Relaxed point defects in MgGeO3 (R-3)

Each is one defect in a periodic cell, named by the atoms that it adds and removes. Nearby atoms may have rearranged, and its site needn't be the most stable one. Unless it was free, the lattice is the bulk crystal's, which may come from another functional.

One Mg vacancy (Ge16Mg15O48, charge -1, atomic moments summing to 0.9 μB), loosely relaxed in r2SCAN:
79
Lattice="-4.9427 -8.561 0 -9.8854 0 0 -4.9427 -2.8537 -9.1667" pbc="T T T"
Mg -14.827 -8.56 -8.828
Mg -9.881 -8.565 -8.82
Mg -12.362 -4.282 -8.82
Mg -7.413 -4.281 -8.821
O -13.864 -10.092 -7.954
O -8.915 -10.085 -7.967
O -16.634 -8.628 -7.95
O -11.713 -8.625 -7.988
O -13.984 -6.962 -7.952
O -6.442 -5.829 -7.978
O -14.161 -4.355 -7.964
O -11.5 -2.665 -7.98
O -6.578 -2.686 -7.97
O -9.052 -6.949 -7.937
O -11.377 -5.807 -7.939
O -9.226 -4.365 -7.94
Ge -12.342 -7.138 -7.051
Ge -7.417 -7.12 -7.047
Ge -9.893 -2.865 -7.049
Ge -4.941 -2.85 -6.978
Ge -17.3 -9.973 -6.73
Ge -12.366 -9.997 -6.732
Ge -14.815 -5.715 -6.73
Ge -9.886 -5.708 -6.672
O -10.761 -10.143 -5.889
O -5.602 -4.248 -5.88
O -13.287 -2.732 -5.881
O -15.661 -10.16 -5.823
O -13.027 -8.486 -5.824
O -8.077 -8.475 -5.809
O -10.84 -7.068 -5.802
O -15.795 -7.042 -5.821
O -13.185 -5.893 -5.811
O -8.232 -5.854 -5.801
O -10.587 -4.204 -5.802
O -8.396 -2.759 -5.814
Mg -9.888 -8.712 -4.904
Mg -14.827 -8.563 -4.929
Mg -12.486 -4.212 -4.896
Mg -7.284 -4.202 -4.901
Mg -12.336 -7.128 -4.258
Mg -7.427 -7.117 -4.259
Mg -9.889 -2.875 -4.259
O -11.385 -8.657 -3.351
O -6.445 -8.651 -3.366
O -14.158 -7.221 -3.367
O -9.216 -7.218 -3.353
O -11.507 -5.537 -3.356
O -6.579 -5.529 -3.353
O -8.916 -4.385 -3.357
O -11.685 -2.937 -3.352
O -9.062 -1.252 -3.366
O -3.914 -4.452 -3.334
O -6.837 -2.936 -3.34
O -4.075 -1.187 -3.333
Ge -9.882 -5.711 -2.464
Ge -4.941 -5.704 -2.475
Ge -7.414 -1.425 -2.47
Ge -2.461 -1.44 -2.467
Ge -14.83 -8.562 -2.124
Ge -9.89 -8.565 -2.095
Ge -12.363 -4.29 -2.103
Ge -7.414 -4.274 -2.103
O -13.195 -8.742 -1.231
O -8.249 -8.739 -1.199
O -10.549 -7.053 -1.214
O -5.605 -7.056 -1.234
O -13.327 -5.618 -1.189
O -8.387 -5.612 -1.219
O -10.719 -4.463 -1.217
O -5.774 -4.459 -1.22
O -8.085 -2.777 -1.191
O -3.131 -2.774 -1.215
O -10.856 -1.326 -1.229
O -5.922 -1.329 -1.212
Mg -12.367 -7.145 -0.34
Mg -7.402 -7.138 -0.344
Mg -4.941 -2.853 -0.34
Mg -9.889 -2.845 -0.34
